Relaxed structures from a DFT study of interstitial N at the 1/2⟨110⟩ edge dislocation in Ni (Fm-3m)

They can include metastable forms and reference structures, such as a clean host or a free molecule. Learned potentials proposed many of the starting structures, and made any amorphous part.

The defect in the dipole's cell (NNi744, net moment 475.9 μB), relaxed in RPBE with the first 504 atoms held:
745
Lattice="39.1815 0 0 0.065 24.6281 2.177 0 0 8.7077" pbc="T T T"
Ni 5.108 1.244 0.644
Ni 7.734 1.296 0.631
Ni 10.379 1.299 0.629
Ni 13.014 1.258 0.639
Ni 28.683 6.847 0.636
Ni 23.668 6.92 0.636
Ni 26.174 6.865 0.636
Ni 31.193 6.863 0.636
Ni 33.701 6.915 0.635
Ni 21.172 7.009 0.636
Ni 36.202 7.001 0.634
Ni 18.698 7.128 0.649
Ni 38.684 7.111 0.64
Ni 36.464 0.9 0.699
Ni 39.068 1.021 0.682
Ni 2.495 1.144 0.663
Ni 15.633 1.165 0.658
Ni 1.95 7.242 0.672
Ni 16.267 7.271 0.694
Ni 4.35 7.377 0.751
Ni 13.881 7.39 0.792
Ni 6.726 7.414 0.866
Ni 9.112 7.386 0.933
Ni 11.504 7.396 0.901
Ni 17.029 3.124 1.344
Ni 3.725 3.226 1.322
Ni 14.4 3.247 1.309
Ni 6.372 3.305 1.284
Ni 9.052 3.316 1.261
Ni 11.738 3.307 1.273
Ni 32.53 2.794 1.404
Ni 35.106 2.874 1.392
Ni 19.637 2.994 1.37
Ni 37.691 2.981 1.375
Ni 1.107 3.103 1.352
Ni 24.971 8.947 1.364
Ni 27.45 8.913 1.356
Ni 29.931 8.911 1.356
Ni 32.411 8.943 1.363
Ni 22.498 9.021 1.375
Ni 34.887 9.013 1.372
Ni 20.04 9.131 1.393
Ni 37.35 9.117 1.386
Ni 0.614 9.246 1.412
Ni 17.6 9.268 1.424
Ni 3.046 9.382 1.454
Ni 15.171 9.404 1.471
Ni 5.475 9.473 1.51
Ni 12.743 9.474 1.529
Ni 37.196 15.342 1.452
Ni 0.458 15.472 1.48
Ni 2.919 15.581 1.495
Ni 15.308 15.595 1.495
Ni 5.393 15.655 1.505
Ni 7.874 15.692 1.512
Ni 10.355 15.694 1.513
Ni 12.835 15.663 1.506
Ni 7.901 9.487 1.557
Ni 10.321 9.48 1.565
Ni 7.706 5.32 1.839
Ni 10.4 5.315 1.826
Ni 4.979 5.29 1.928
Ni 13.115 5.297 1.888
Ni 18.449 5.08 2.047
Ni 2.304 5.186 2.016
Ni 15.824 5.208 1.991
Ni 26.131 4.813 2.101
Ni 28.675 4.793 2.104
Ni 31.219 4.811 2.102
Ni 23.583 4.872 2.093
Ni 33.765 4.868 2.095
Ni 21.026 4.964 2.076
Ni 36.318 4.956 2.081
Ni 38.884 5.065 2.058
Ni 33.618 11.035 2.101
Ni 36.073 11.129 2.122
Ni 38.519 11.255 2.146
Ni 6.521 23.87 2.143
Ni 9.123 23.899 2.14
Ni 11.729 23.88 2.143
Ni 18.88 11.273 2.152
Ni 1.777 11.389 2.175
Ni 16.441 11.41 2.183
Ni 4.22 11.498 2.208
Ni 13.998 11.509 2.219
Ni 6.668 11.551 2.242
Ni 38.304 17.478 2.225
Ni 1.602 17.592 2.234
Ni 4.101 17.68 2.233
Ni 6.608 17.737 2.232
Ni 11.627 17.743 2.233
Ni 14.134 17.693 2.233
Ni 9.118 17.758 2.233
Ni 35.293 23.446 2.207
Ni 37.903 23.568 2.189
Ni 1.325 23.69 2.171
Ni 16.931 23.709 2.169
Ni 3.924 23.797 2.155
Ni 14.329 23.814 2.152
Ni 9.111 11.559 2.261
Ni 11.552 11.55 2.251
Ni 1.19 1.083 2.85
Ni 16.941 1.103 2.846
Ni 3.801 1.199 2.83
Ni 14.324 1.217 2.825
Ni 6.419 1.277 2.813
Ni 9.055 1.302 2.806
Ni 11.7 1.285 2.81
Ni 29.938 6.85 2.813
Ni 24.92 6.888 2.813
Ni 27.428 6.852 2.813
Ni 32.447 6.885 2.813
Ni 22.418 6.961 2.812
Ni 34.953 6.954 2.812
Ni 19.931 7.065 2.817
Ni 37.446 7.053 2.812
Ni 0.732 7.174 2.829
Ni 17.476 7.196 2.843
Ni 34.812 13.142 2.85
Ni 35.164 0.845 2.885
Ni 37.765 0.959 2.868
Ni 3.156 7.313 2.882
Ni 15.07 7.342 2.914
Ni 37.253 13.266 2.881
Ni 0.512 13.399 2.909
Ni 17.709 13.417 2.911
Ni 2.961 13.516 2.931
Ni 15.26 13.531 2.935
Ni 5.305 19.762 2.947
Ni 7.85 19.805 2.942
Ni 10.393 19.809 2.942
Ni 12.938 19.773 2.947
Ni 5.539 7.412 2.986
Ni 12.693 7.405 3.028
Ni 5.42 13.593 2.951
Ni 7.882 13.627 2.967
Ni 10.342 13.628 2.97
Ni 12.802 13.6 2.956
Ni 36.792 19.465 3.01
Ni 0.195 19.583 2.977
Ni 2.755 19.685 2.958
Ni 15.489 19.701 2.958
Ni 7.917 7.398 3.088
Ni 10.31 7.385 3.107
Ni 7.709 3.316 3.446
Ni 10.396 3.313 3.439
Ni 38.988 3.041 3.541
Ni 18.335 3.058 3.535
Ni 2.413 3.166 3.515
Ni 15.718 3.189 3.505
Ni 5.044 3.275 3.48
Ni 13.074 3.287 3.467
Ni 26.21 8.926 3.536
Ni 28.69 8.908 3.532
Ni 31.171 8.923 3.536
Ni 23.733 8.979 3.546
Ni 33.65 8.973 3.544
Ni 33.817 2.83 3.576
Ni 36.397 2.925 3.561
Ni 21.267 9.072 3.56
Ni 36.121 9.061 3.555
Ni 18.818 9.197 3.583
Ni 38.576 9.179 3.574
Ni 1.832 9.315 3.608
Ni 16.385 9.34 3.623
Ni 35.98 15.273 3.609
Ni 38.416 15.409 3.645
Ni 3.975 21.765 3.647
Ni 6.55 21.832 3.638
Ni 11.697 21.841 3.638
Ni 14.274 21.78 3.647
Ni 9.123 21.859 3.636
Ni 4.26 9.437 3.658
Ni 13.957 9.45 3.677
Ni 6.689 9.487 3.714
Ni 9.111 9.482 3.743
Ni 11.531 9.481 3.729
Ni 1.686 15.53 3.666
Ni 16.54 15.546 3.665
Ni 4.155 15.623 3.677
Ni 14.072 15.634 3.678
Ni 6.633 15.678 3.686
Ni 9.115 15.697 3.69
Ni 11.595 15.683 3.687
Ni 37.983 21.548 3.684
Ni 1.394 21.666 3.663
Ni 9.055 5.318 4.001
Ni 11.751 5.312 4.023
Ni 6.346 5.315 4.052
Ni 14.48 5.262 4.12
Ni 19.742 5.019 4.241
Ni 37.598 5.008 4.248
Ni 0.997 5.125 4.218
Ni 17.145 5.144 4.201
Ni 3.63 5.245 4.156
Ni 24.858 4.838 4.275
Ni 27.404 4.798 4.28
Ni 29.947 4.797 4.28
Ni 32.491 4.835 4.277
Ni 22.306 4.915 4.263
Ni 35.04 4.909 4.266
Ni 32.387 11.005 4.269
Ni 34.847 11.077 4.288
Ni 37.297 11.19 4.31
Ni 0.557 11.322 4.337
Ni 17.661 11.343 4.344
Ni 2.625 23.747 4.339
Ni 5.222 23.839 4.325
Ni 15.63 23.765 4.337
Ni 7.821 23.89 4.318
Ni 10.426 23.895 4.318
Ni 13.029 23.852 4.323
Ni 2.998 11.449 4.368
Ni 5.444 11.532 4.402
Ni 12.774 11.536 4.413
Ni 15.22 11.467 4.377
Ni 7.89 11.559 4.431
Ni 10.331 11.557 4.436
Ni 37.078 17.414 4.389
Ni 0.359 17.538 4.409
Ni 2.849 17.64 4.411
Ni 5.354 17.713 4.409
Ni 12.881 17.723 4.41
Ni 15.385 17.654 4.41
Ni 7.863 17.752 4.409
Ni 10.373 17.755 4.41
Ni 36.598 23.506 4.375
Ni 39.206 23.63 4.357
Ni 39.068 1.021 5.036
Ni 2.495 1.144 5.017
Ni 5.109 1.244 4.998
Ni 15.633 1.165 5.012
Ni 7.734 1.296 4.985
Ni 10.379 1.299 4.983
Ni 13.014 1.258 4.993
Ni 28.683 6.847 4.99
Ni 23.668 6.92 4.989
Ni 26.174 6.865 4.99
Ni 31.193 6.863 4.99
Ni 33.701 6.915 4.989
Ni 21.172 7.009 4.99
Ni 36.202 7.001 4.988
Ni 18.698 7.128 5.003
Ni 38.684 7.111 4.994
Ni 1.95 7.242 5.026
Ni 16.267 7.271 5.048
Ni 36.033 13.2 5.043
Ni 36.464 0.9 5.053
Ni 4.35 7.376 5.105
Ni 13.881 7.39 5.146
Ni 38.473 13.333 5.073
Ni 1.735 13.461 5.097
Ni 16.486 13.479 5.1
Ni 4.189 13.56 5.118
Ni 6.651 13.615 5.137
Ni 9.112 13.63 5.148
Ni 11.572 13.618 5.142
Ni 14.032 13.571 5.123
Ni 1.477 19.636 5.143
Ni 4.031 19.727 5.128
Ni 14.212 19.741 5.128
Ni 6.578 19.788 5.12
Ni 9.122 19.812 5.119
Ni 11.665 19.796 5.121
Ni 6.726 7.414 5.22
Ni 38.089 19.525 5.168
Ni 9.112 7.386 5.287
Ni 11.504 7.395 5.255
Ni 6.372 3.305 5.638
Ni 9.051 3.316 5.615
Ni 11.738 3.307 5.626
Ni 35.106 2.874 5.746
Ni 19.637 2.994 5.724
Ni 37.691 2.981 5.728
Ni 1.107 3.103 5.706
Ni 17.029 3.124 5.698
Ni 3.725 3.226 5.675
Ni 14.4 3.247 5.663
Ni 24.971 8.947 5.717
Ni 27.45 8.913 5.71
Ni 29.931 8.911 5.71
Ni 32.411 8.943 5.716
Ni 22.498 9.021 5.729
Ni 34.887 9.013 5.726
Ni 20.04 9.131 5.746
Ni 37.35 9.117 5.739
Ni 32.53 2.794 5.758
Ni 0.614 9.246 5.765
Ni 17.6 9.268 5.778
Ni 3.046 9.382 5.808
Ni 15.171 9.404 5.825
Ni 37.196 15.342 5.806
Ni 0.458 15.472 5.834
Ni 2.919 15.581 5.849
Ni 15.308 15.595 5.849
Ni 0.1 21.609 5.85
Ni 2.686 21.719 5.832
Ni 15.564 21.736 5.831
Ni 5.263 21.803 5.819
Ni 12.985 21.815 5.818
Ni 7.837 21.851 5.813
Ni 10.41 21.855 5.814
Ni 5.475 9.473 5.864
Ni 7.901 9.487 5.911
Ni 10.321 9.48 5.919
Ni 12.743 9.474 5.883
Ni 5.393 15.655 5.858
Ni 7.874 15.692 5.866
Ni 10.355 15.694 5.867
Ni 12.835 15.663 5.86
Ni 36.681 21.485 5.874
Ni 7.706 5.32 6.193
Ni 10.4 5.315 6.18
Ni 13.115 5.297 6.241
Ni 15.824 5.208 6.345
Ni 4.98 5.29 6.282
Ni 23.583 4.872 6.447
Ni 33.765 4.868 6.449
Ni 21.026 4.964 6.43
Ni 36.318 4.956 6.435
Ni 18.449 5.08 6.401
Ni 38.884 5.065 6.412
Ni 2.304 5.186 6.37
Ni 26.131 4.813 6.455
Ni 28.675 4.793 6.458
Ni 31.219 4.811 6.456
Ni 33.618 11.035 6.455
Ni 36.073 11.129 6.476
Ni 18.88 11.273 6.506
Ni 38.519 11.255 6.5
Ni 1.777 11.389 6.529
Ni 16.441 11.41 6.537
Ni 37.903 23.568 6.542
Ni 1.325 23.69 6.525
Ni 16.931 23.709 6.523
Ni 3.924 23.797 6.508
Ni 14.329 23.814 6.506
Ni 6.521 23.87 6.497
Ni 9.123 23.899 6.494
Ni 11.729 23.88 6.496
Ni 4.22 11.498 6.562
Ni 13.998 11.509 6.572
Ni 6.668 11.551 6.596
Ni 9.111 11.559 6.614
Ni 11.552 11.55 6.605
Ni 38.304 17.478 6.579
Ni 1.602 17.592 6.588
Ni 4.101 17.68 6.587
Ni 6.608 17.737 6.586
Ni 11.627 17.743 6.587
Ni 14.134 17.693 6.587
Ni 9.118 17.758 6.587
Ni 35.293 23.446 6.561
Ni 35.164 0.845 7.239
Ni 37.765 0.959 7.222
Ni 1.19 1.083 7.204
Ni 16.941 1.103 7.2
Ni 3.801 1.199 7.184
Ni 14.324 1.217 7.179
Ni 6.419 1.277 7.167
Ni 9.056 1.302 7.16
Ni 11.699 1.285 7.164
Ni 29.938 6.85 7.167
Ni 24.92 6.888 7.167
Ni 27.428 6.852 7.167
Ni 32.447 6.885 7.167
Ni 22.418 6.961 7.166
Ni 34.953 6.954 7.166
Ni 19.931 7.065 7.171
Ni 37.446 7.053 7.167
Ni 0.732 7.174 7.183
Ni 17.476 7.196 7.197
Ni 3.156 7.313 7.236
Ni 34.812 13.142 7.204
Ni 37.253 13.266 7.235
Ni 15.07 7.342 7.268
Ni 5.539 7.412 7.34
Ni 0.512 13.399 7.263
Ni 17.709 13.417 7.265
Ni 2.961 13.516 7.285
Ni 15.26 13.531 7.289
Ni 5.42 13.593 7.305
Ni 7.882 13.627 7.321
Ni 10.342 13.628 7.324
Ni 12.802 13.6 7.31
Ni 0.195 19.583 7.331
Ni 2.755 19.685 7.312
Ni 15.489 19.701 7.312
Ni 5.305 19.762 7.3
Ni 7.85 19.805 7.296
Ni 10.393 19.809 7.296
Ni 12.938 19.773 7.301
Ni 7.917 7.398 7.442
Ni 12.694 7.405 7.382
Ni 36.792 19.465 7.364
Ni 10.31 7.385 7.461
Ni 5.044 3.275 7.834
Ni 7.709 3.316 7.8
Ni 10.396 3.314 7.793
Ni 13.074 3.287 7.821
Ni 33.817 2.83 7.93
Ni 36.397 2.925 7.915
Ni 38.988 3.041 7.895
Ni 18.335 3.058 7.889
Ni 2.413 3.167 7.869
Ni 15.718 3.19 7.859
Ni 26.21 8.926 7.89
Ni 28.69 8.908 7.886
Ni 31.171 8.923 7.89
Ni 23.733 8.979 7.9
Ni 33.65 8.973 7.898
Ni 21.267 9.072 7.914
Ni 36.121 9.061 7.909
Ni 18.818 9.197 7.937
Ni 38.576 9.179 7.928
Ni 1.832 9.315 7.962
Ni 16.385 9.34 7.977
Ni 4.26 9.437 8.012
Ni 13.957 9.45 8.031
Ni 35.98 15.273 7.963
Ni 38.416 15.409 7.999
Ni 1.686 15.53 8.02
Ni 16.54 15.546 8.019
Ni 4.155 15.623 8.031
Ni 14.072 15.634 8.032
Ni 6.633 15.678 8.04
Ni 9.115 15.697 8.045
Ni 11.595 15.683 8.042
Ni 37.984 21.548 8.038
Ni 1.394 21.666 8.017
Ni 3.975 21.765 8.001
Ni 6.55 21.832 7.992
Ni 11.697 21.841 7.992
Ni 14.274 21.78 8.001
Ni 9.123 21.859 7.99
Ni 6.689 9.487 8.068
Ni 9.111 9.482 8.098
Ni 11.531 9.481 8.083
Ni 6.346 5.315 8.406
Ni 9.054 5.318 8.355
Ni 11.751 5.312 8.377
Ni 3.63 5.245 8.51
Ni 14.48 5.262 8.474
Ni 24.858 4.838 8.629
Ni 27.404 4.798 8.634
Ni 29.947 4.797 8.635
Ni 32.491 4.835 8.631
Ni 22.306 4.915 8.617
Ni 35.04 4.909 8.62
Ni 19.742 5.019 8.595
Ni 37.598 5.008 8.602
Ni 0.997 5.125 8.572
Ni 17.145 5.144 8.556
Ni 32.387 11.005 8.623
Ni 34.847 11.077 8.642
Ni 37.297 11.19 8.664
Ni 0.557 11.322 8.691
Ni 17.661 11.343 8.698
Ni 2.998 11.449 8.722
Ni 15.22 11.467 8.731
Ni 37.078 17.414 8.743
Ni 36.598 23.506 8.729
Ni 39.206 23.63 8.711
Ni 2.625 23.747 8.694
Ni 5.222 23.839 8.679
Ni 15.63 23.765 8.691
Ni 7.821 23.89 8.672
Ni 10.426 23.895 8.672
Ni 13.029 23.852 8.677
Ni 5.444 11.532 8.757
Ni 12.774 11.536 8.767
Ni 7.89 11.559 8.785
Ni 10.331 11.557 8.79
Ni 0.359 17.538 8.763
Ni 2.85 17.64 8.765
Ni 5.354 17.713 8.763
Ni 12.881 17.723 8.764
Ni 15.385 17.654 8.764
Ni 7.863 17.752 8.763
Ni 10.373 17.755 8.764
Ni 36.033 13.2 9.397
Ni 38.473 13.333 9.427
Ni 1.735 13.461 9.452
Ni 16.486 13.479 9.454
Ni 4.189 13.56 9.472
Ni 6.651 13.615 9.491
Ni 9.112 13.63 9.502
Ni 11.572 13.618 9.496
Ni 14.032 13.571 9.477
Ni 38.089 19.525 9.522
Ni 1.477 19.636 9.497
Ni 4.031 19.727 9.482
Ni 14.212 19.741 9.482
Ni 6.578 19.788 9.475
Ni 9.121 19.812 9.473
Ni 11.665 19.796 9.475
Ni 36.681 21.485 10.228
Ni 0.1 21.609 10.204
Ni 2.686 21.719 10.186
Ni 15.564 21.736 10.185
Ni 5.263 21.803 10.173
Ni 12.985 21.815 10.173
Ni 7.837 21.851 10.168
Ni 10.41 21.855 10.168
Ni 26.063 0.708 0.712
Ni 28.661 0.697 0.716
Ni 31.274 0.739 0.723
Ni 23.469 0.791 0.701
Ni 33.871 0.802 0.716
Ni 20.859 0.914 0.692
Ni 18.247 1.042 0.678
Ni 27.38 2.745 1.404
Ni 24.811 2.79 1.398
Ni 29.951 2.75 1.405
Ni 22.232 2.878 1.385
Ni 25.069 15.14 1.356
Ni 32.335 15.121 1.36
Ni 22.63 15.201 1.406
Ni 34.763 15.21 1.411
Ni 20.205 15.355 1.45
Ni 17.765 15.488 1.478
Ni 28.71 17.191 1.966
Ni 31.086 17.172 2.02
Ni 26.289 17.366 1.97
Ni 23.775 11.04 2.105
Ni 26.234 10.993 2.085
Ni 28.693 10.974 2.077
Ni 31.156 10.983 2.085
Ni 21.321 11.139 2.126
Ni 23.901 17.165 2.121
Ni 33.459 17.218 2.121
Ni 35.859 17.345 2.193
Ni 21.53 17.359 2.186
Ni 19.097 17.492 2.221
Ni 16.626 17.606 2.231
Ni 24.784 23.312 2.202
Ni 27.407 23.264 2.215
Ni 30.081 23.324 2.235
Ni 32.696 23.365 2.228
Ni 22.145 23.46 2.198
Ni 19.531 23.591 2.186
Ni 29.917 13.037 2.795
Ni 25.034 13.076 2.818
Ni 27.474 13.057 2.79
Ni 32.365 13.063 2.819
Ni 24.766 0.749 2.887
Ni 27.363 0.701 2.894
Ni 29.975 0.72 2.901
Ni 32.573 0.765 2.899
Ni 22.161 0.855 2.876
Ni 19.553 0.977 2.863
Ni 22.586 13.144 2.853
Ni 20.148 13.279 2.883
Ni 20.59 19.483 2.996
Ni 18.032 19.601 2.972
Ni 23.191 19.342 3.066
Ni 34.181 19.35 3.065
Ni 28.849 19.281 3.24
Ni 31.51 19.285 3.156
Ni 28.695 15.113 3.488
Ni 31.121 15.104 3.513
Ni 26.276 15.151 3.493
Ni 26.101 19.349 3.453
Ni 28.666 2.744 3.583
Ni 23.522 2.832 3.57
Ni 26.096 2.762 3.581
Ni 31.242 2.772 3.583
Ni 20.936 2.936 3.555
Ni 23.848 15.148 3.565
Ni 33.549 15.156 3.564
Ni 21.422 15.283 3.607
Ni 18.989 15.424 3.643
Ni 32.774 21.332 3.746
Ni 22.031 21.441 3.701
Ni 35.384 21.428 3.712
Ni 19.433 21.572 3.681
Ni 16.85 21.687 3.663
Ni 24.638 21.329 3.758
Ni 27.502 21.314 3.807
Ni 30.142 21.3 3.774
Ni 27.507 17.224 4.138
Ni 25.104 17.188 4.231
Ni 29.899 17.181 4.155
Ni 32.272 17.182 4.247
Ni 25.003 11.01 4.27
Ni 27.463 10.979 4.253
Ni 29.925 10.972 4.256
Ni 22.546 11.083 4.292
Ni 20.099 11.204 4.315
Ni 22.735 17.277 4.334
Ni 34.654 17.277 4.339
Ni 20.322 17.428 4.385
Ni 17.867 17.553 4.404
Ni 26.093 23.298 4.384
Ni 28.767 23.318 4.409
Ni 31.392 23.338 4.411
Ni 23.451 23.405 4.379
Ni 33.997 23.402 4.395
Ni 20.836 23.526 4.369
Ni 18.229 23.652 4.355
Ni 20.858 0.915 5.047
Ni 18.247 1.041 5.032
Ni 28.697 13.037 4.965
Ni 31.142 13.043 4.982
Ni 23.808 13.096 5.014
Ni 26.255 13.057 4.974
Ni 33.589 13.096 5.012
Ni 21.365 13.209 5.045
Ni 26.064 0.709 5.07
Ni 28.664 0.697 5.072
Ni 31.274 0.736 5.078
Ni 23.466 0.794 5.058
Ni 33.87 0.802 5.07
Ni 18.929 13.349 5.074
Ni 16.757 19.654 5.14
Ni 21.888 19.415 5.186
Ni 35.497 19.404 5.208
Ni 19.308 19.542 5.158
Ni 32.85 19.308 5.285
Ni 24.558 19.302 5.352
Ni 30.173 19.276 5.362
Ni 27.503 19.28 5.484
Ni 22.231 2.88 5.74
Ni 25.064 15.125 5.706
Ni 27.488 15.113 5.662
Ni 29.91 15.101 5.671
Ni 32.335 15.121 5.715
Ni 27.38 2.744 5.759
Ni 24.811 2.789 5.753
Ni 29.952 2.75 5.759
Ni 22.633 15.209 5.763
Ni 34.763 15.21 5.765
Ni 20.207 15.355 5.805
Ni 17.766 15.488 5.832
Ni 18.142 21.63 5.848
Ni 26.044 21.251 5.893
Ni 31.458 21.306 5.938
Ni 23.335 21.377 5.889
Ni 34.079 21.372 5.904
Ni 20.731 21.506 5.867
Ni 28.814 21.293 5.953
Ni 26.31 17.199 6.328
Ni 28.705 17.192 6.301
Ni 26.234 10.987 6.436
Ni 28.695 10.969 6.43
Ni 31.156 10.983 6.439
Ni 31.083 17.175 6.374
Ni 23.773 11.037 6.459
Ni 21.321 11.139 6.48
Ni 23.926 17.208 6.46
Ni 33.458 17.219 6.474
Ni 35.859 17.345 6.547
Ni 21.536 17.357 6.541
Ni 19.532 23.589 6.539
Ni 19.098 17.492 6.574
Ni 16.627 17.606 6.584
Ni 24.779 23.333 6.555
Ni 27.412 23.282 6.565
Ni 30.077 23.317 6.591
Ni 32.694 23.363 6.582
Ni 22.145 23.461 6.554
Ni 27.477 13.036 7.142
Ni 29.918 13.036 7.148
Ni 24.768 0.739 7.24
Ni 27.36 0.69 7.247
Ni 22.164 0.851 7.229
Ni 19.553 0.977 7.217
Ni 22.585 13.145 7.206
Ni 25.031 13.063 7.169
Ni 32.365 13.064 7.174
Ni 20.147 13.279 7.237
Ni 29.968 0.712 7.251
Ni 32.572 0.765 7.252
Ni 20.584 19.48 7.345
Ni 18.03 19.6 7.324
Ni 23.154 19.348 7.376
Ni 34.182 19.35 7.417
Ni 26.011 19.281 7.522
Ni 28.892 19.274 7.542
Ni 31.517 19.286 7.505
Ni 28.7 15.104 7.84
Ni 28.665 2.741 7.936
Ni 23.524 2.829 7.923
Ni 26.096 2.759 7.933
Ni 31.24 2.769 7.936
Ni 20.937 2.935 7.909
Ni 23.844 15.145 7.913
Ni 26.281 15.099 7.851
Ni 31.12 15.107 7.868
Ni 33.549 15.157 7.918
Ni 21.422 15.285 7.962
Ni 18.989 15.424 7.997
Ni 24.663 21.309 8.04
Ni 19.433 21.57 8.034
Ni 16.85 21.686 8.016
Ni 27.442 21.269 8.069
Ni 30.133 21.295 8.129
Ni 32.773 21.333 8.098
Ni 22.033 21.439 8.056
Ni 35.384 21.428 8.065
Ni 25.123 17.137 8.541
Ni 27.505 17.193 8.451
Ni 29.889 17.187 8.513
Ni 25.004 11.008 8.625
Ni 27.463 10.977 8.609
Ni 29.923 10.975 8.611
Ni 22.547 11.085 8.647
Ni 32.269 17.185 8.601
Ni 20.099 11.203 8.669
Ni 22.744 17.288 8.687
Ni 34.654 17.278 8.693
Ni 20.323 17.428 8.738
Ni 26.092 23.272 8.747
Ni 23.464 23.391 8.734
Ni 33.996 23.402 8.749
Ni 20.838 23.525 8.723
Ni 18.23 23.652 8.708
Ni 17.866 17.552 8.758
Ni 28.74 23.293 8.758
Ni 31.387 23.334 8.764
Ni 28.693 13.046 9.322
Ni 31.14 13.045 9.336
Ni 26.256 13.058 9.334
Ni 23.811 13.101 9.368
Ni 33.589 13.096 9.366
Ni 21.365 13.208 9.398
Ni 18.928 13.349 9.428
Ni 24.392 19.248 9.543
Ni 21.852 19.415 9.54
Ni 19.297 19.542 9.512
Ni 16.754 19.654 9.494
Ni 32.865 19.309 9.637
Ni 35.5 19.404 9.561
Ni 27.67 19.292 9.673
Ni 30.214 19.277 9.716
Ni 29.906 15.103 10.027
Ni 27.476 15.153 10.021
Ni 23.322 21.375 10.248
Ni 20.724 21.508 10.222
Ni 18.139 21.631 10.202
Ni 26.034 21.175 10.272
Ni 28.839 21.309 10.317
Ni 31.467 21.309 10.293
Ni 34.082 21.374 10.259
N 26.008 19.265 10.363
